Relaxed point defects in CoSi (P213)

Each is one defect in a periodic cell, named by the atoms that it adds and removes. Nearby atoms may have rearranged, and its site needn't be the most stable one. Unless it was free, the lattice is the bulk crystal's, which may come from another functional.

Ti in place of one Si atom (Co36Si35Ti), relaxed in r2SCAN:
72
Lattice="0 -4.383 -8.766 -8.766 0 4.383 -4.383 8.766 0" pbc="T T T"
Si -2.615 -2.602 -6.982
Co -4.845 2.634 -7.034
Si -4.786 -3.974 -6.162
Si -4.796 0.406 -6.16
Si -4.798 4.779 -6.173
Co -7.026 -0.456 -6.117
Co -2.65 -0.454 -6.119
Co -7.027 3.926 -6.114
Co -6.116 -2.64 -4.87
Co -1.737 -2.647 -4.844
Si -8.367 -1.79 -4.798
Si -3.964 -1.779 -4.798
Co -10.501 1.735 -4.838
Co -6.121 1.729 -4.831
Si -8.353 2.601 -4.784
Si -3.98 2.596 -4.788
Co -8.382 -4 -3.998
Si -10.551 -0.407 -3.978
Si -6.159 -0.413 -3.957
Si -1.78 -0.414 -3.977
Si -10.556 3.967 -3.983
Si -6.167 3.976 -3.972
Co -8.312 0.449 -3.922
Co -3.921 0.459 -3.928
Co -8.317 4.842 -3.928
Co -3.922 4.836 -3.937
Co -4.834 7.021 -2.666
Ti -7.006 -2.624 -2.623
Co -9.254 -1.733 -2.642
Co -4.779 -1.703 -2.631
Si -11.367 1.766 -2.602
Si -6.987 1.791 -2.598
Si -2.603 1.785 -2.604
Co -9.225 2.648 -2.644
Co -4.839 2.657 -2.649
Si -6.979 6.167 -2.606
Si -9.181 0.42 -1.78
Si -4.78 0.431 -1.775
Si -9.18 4.808 -1.774
Si -4.795 4.795 -1.791
Co -7.012 -0.393 -1.703
Co -2.64 -0.447 -1.737
Co -11.408 3.892 -1.732
Co -7.039 3.934 -1.74
Co -2.65 3.928 -1.735
Co -10.501 1.734 -0.451
Co -1.744 1.732 -0.46
Co -6.119 6.109 -0.458
Si -8.34 -1.775 -0.418
Co -6.111 1.755 -0.448
Si -8.358 2.609 -0.411
Si -3.971 2.608 -0.41
Co -10.468 6.137 -0.394
Si -8.337 6.989 -0.397
Si -3.977 6.958 -0.431
Si -6.154 -0.394 0.427
Si -10.543 3.967 0.422
Si -6.166 3.975 0.408
Si -6.186 8.337 0.409
Co -8.312 0.465 0.455
Co -3.924 0.46 0.461
Co -8.309 4.836 0.465
Co -3.927 4.837 0.455
Co -9.219 2.646 1.742
Co -4.838 2.653 1.731
Si -6.986 1.787 1.768
Si -11.362 6.164 1.783
Si -6.984 6.156 1.789
Co -9.206 7.038 1.754
Si -9.193 0.404 2.575
Si -9.172 4.793 2.608
Co -11.418 8.308 2.642
